Relaxed structures: NiC4N6

In NiC4N6, one Ni atom in 4 was replaced by Ga or Sb. All runs used one cell of 44 atoms, in which the atoms and the lattice relaxed.

NiC4N6 (P42/mnm), spin-polarized, relaxed in r2SCAN:
{"group": "P4_2/mnm", "cell": {"a": 6.658, "c": 7.285}, "sites": [["C", "8j", 0.2013, 0.7987, 0.3453], ["N", "4f", 0.229, 0.229, 0], ["N", "8j", 0.1477, 0.8523, 0.2018], ["Ni", "2a", 0, 0, 0]]}

NiC4N6 (P42/mnm), spin-polarized, relaxed in PBEsol:
{"group": "P4_2/mnm", "cell": {"a": 6.617, "c": 7.231}, "sites": [["C", "8j", 0.2019, 0.7981, 0.3438], ["N", "4f", 0.2281, 0.2281, 0], ["N", "8j", 0.1458, 0.8542, 0.1994], ["Ni", "2a", 0, 0, 0]]}

NiC4N6 (P42/mnm), spin-polarized, relaxed in r2SCAN+rVV10:
{"group": "P4_2/mnm", "cell": {"a": 6.543, "c": 7.33}, "sites": [["C", "8j", 0.2003, 0.7997, 0.3453], ["N", "4f", 0.2306, 0.2306, 0], ["N", "8j", 0.1494, 0.8506, 0.2005], ["Ni", "2a", 0, 0, 0]]}

Ga substituting for Ni in NiC4N6 (P42/mnm), 1 in 4, spin-polarized, relaxed in r2SCAN:
{"group": "Immm", "cell": {"a": 9.347, "b": 9.56, "c": 14.603}, "sites": [["C", "8l", 0, 0.1916, 0.1715], ["C", "8l", 0, 0.1925, 0.3263], ["C", "8m", 0.1997, 0.5, 0.0775], ["C", "8m", 0.2018, 0.5, 0.4224], ["Ga", "2a", 0, 0, 0], ["N", "4e", 0.2268, 0, 0], ["N", "4f", 0.2312, 0, 0.5], ["N", "8l", 0, 0.1452, 0.0975], ["N", "8l", 0, 0.1461, 0.3998], ["N", "8l", 0, 0.2573, 0.2479], ["N", "8m", 0.1468, 0.5, 0.3513], ["N", "8m", 0.1482, 0.5, 0.15], ["Ni", "2c", 0, 0, 0.5], ["Ni", "4j", 0, 0.5, 0.2497]]}

Ga substituting for Ni in NiC4N6 (P42/mnm), 1 in 4, spin-polarized, relaxed in PBEsol:
{"group": "Immm", "cell": {"a": 9.303, "b": 9.594, "c": 14.518}, "sites": [["C", "8l", 0, 0.1928, 0.3279], ["C", "8l", 0, 0.193, 0.1721], ["C", "8m", 0.1992, 0.5, 0.0782], ["C", "8m", 0.2007, 0.5, 0.4216], ["Ga", "2a", 0, 0, 0], ["N", "4e", 0.2279, 0, 0], ["N", "4f", 0.2315, 0, 0.5], ["N", "8l", 0, 0.143, 0.4014], ["N", "8l", 0, 0.1444, 0.0978], ["N", "8l", 0, 0.2583, 0.2492], ["N", "8m", 0.1441, 0.5, 0.3498], ["N", "8m", 0.1456, 0.5, 0.1512], ["Ni", "2c", 0, 0, 0.5], ["Ni", "4j", 0, 0.5, 0.2499]]}

Ga substituting for Ni in NiC4N6 (P42/mnm), 1 in 4, spin-polarized, relaxed in r2SCAN+rVV10:
{"group": "Immm", "cell": {"a": 9.193, "b": 9.29, "c": 14.706}, "sites": [["C", "8l", 0, 0.192, 0.1715], ["C", "8l", 0, 0.1928, 0.3264], ["C", "8m", 0.1982, 0.5, 0.0775], ["C", "8m", 0.2002, 0.5, 0.4225], ["Ga", "2a", 0, 0, 0], ["N", "4e", 0.229, 0, 0], ["N", "4f", 0.2333, 0, 0.5], ["N", "8l", 0, 0.1492, 0.0967], ["N", "8l", 0, 0.1496, 0.4005], ["N", "8l", 0, 0.2576, 0.2481], ["N", "8m", 0.1485, 0.5, 0.3505], ["N", "8m", 0.1503, 0.5, 0.1507], ["Ni", "2c", 0, 0, 0.5], ["Ni", "4j", 0, 0.5, 0.2496]]}

Sb substituting for Ni in NiC4N6 (P42/mnm), 1 in 4, spin-polarized, relaxed in r2SCAN (doubtful: the cells may differ in a second way, such as a distortion that only some of them made, so their differences needn't come from the stated change):
44
Lattice="-6.2962 7.3043 0.0014 6.0144 7.006 -0.0021 0.1428 -7.1548 -7.3525" pbc="T T T"
N 0.993 -4.008 -7.35
N -1.271 -1.749 -7.348
Ni 0.011 0.01 -7.348
Sb -6.05 0.179 -7.346
N 1.246 1.803 -7.349
N -1.308 5.34 -7.349
C 1.572 -4.211 -6.212
C -1.576 -2.315 -6.213
C 1.656 2.305 -6.216
C -1.681 4.789 -6.209
N 1.15 -0.813 -5.892
N -1.122 0.834 -5.893
N 0.978 5.888 -5.859
N 4.688 0.384 -5.816
N 1.957 2.683 -5.158
N -1.97 4.357 -5.174
N -1.801 -2.733 -5.15
N -4.31 2.911 -5.132
C 1.496 -1.188 -4.85
C 4.571 0.882 -4.758
C -1.429 1.18 -4.829
C 1.335 5.78 -4.746
N 4.326 1.5 -3.665
N -1.823 1.655 -3.681
Ni 3.087 3.448 -3.678
Ni -3.072 3.595 -3.669
N -4.328 5.638 -3.735
N 1.84 5.51 -3.607
C -1.582 1.032 -2.589
C -4.824 5.918 -2.594
C 1.361 5.976 -2.491
C -1.572 8.331 -2.517
N -4.198 2.824 -2.188
N 1.845 2.778 -2.216
N 4.193 4.205 -2.174
N -1.946 4.423 -2.195
N -1.467 0.53 -1.533
N -5.173 6.035 -1.48
N -1.262 7.986 -1.454
N 1.011 6.34 -1.446
C 1.43 2.952 -1.136
C 4.477 4.638 -1.138
C -1.72 4.84 -1.131
C 1.514 9.456 -1.131

Sb substituting for Ni in NiC4N6 (P42/mnm), 1 in 4, spin-polarized, relaxed in PBEsol:
44
Lattice="-6.7512 7.0163 -0.0001 6.6028 6.8622 -0.0008 0.0746 -6.9387 -7.303" pbc="T T T"
N 1.358 -4.317 -7.3
N -1.42 -1.608 -7.299
Ni 0.092 0.048 -7.299
N 1.577 1.679 -7.3
N -1.614 5.267 -7.299
Sb -0.073 6.883 -7.299
C -1.853 -2.097 -6.166
C 2.033 2.155 -6.171
C -4.799 2.698 -6.149
C -2.033 4.777 -6.149
N 1.1 -0.887 -5.876
N -0.924 0.972 -5.874
N 5.217 0.609 -5.782
N 0.719 5.424 -5.78
N -2.197 -2.484 -5.113
N 2.396 2.536 -5.124
N -4.377 2.66 -5.052
N -2.356 4.394 -5.096
C 1.44 -1.279 -4.829
C -1.307 1.319 -4.826
C 5.123 1.097 -4.71
C 1.208 5.37 -4.707
N -1.77 1.774 -3.693
Ni 3.38 3.451 -3.678
N -4.861 5.265 -3.7
N 4.905 1.697 -3.601
Ni -3.301 3.529 -3.618
N 1.82 5.192 -3.597
C -1.553 1.174 -2.584
C -5.472 5.446 -2.59
C 1.366 5.663 -2.468
C -1.384 8.259 -2.468
N -4.283 2.612 -2.173
N 2.3 2.586 -2.245
N 4.323 4.316 -2.2
N -2.276 4.457 -2.182
N -1.46 0.686 -1.512
N -5.961 5.503 -1.517
N 1.024 6.054 -1.422
N -1.001 7.912 -1.42
C 1.878 2.622 -1.148
C 4.645 4.699 -1.146
C -1.93 4.842 -1.129
C 1.957 9.093 -1.126
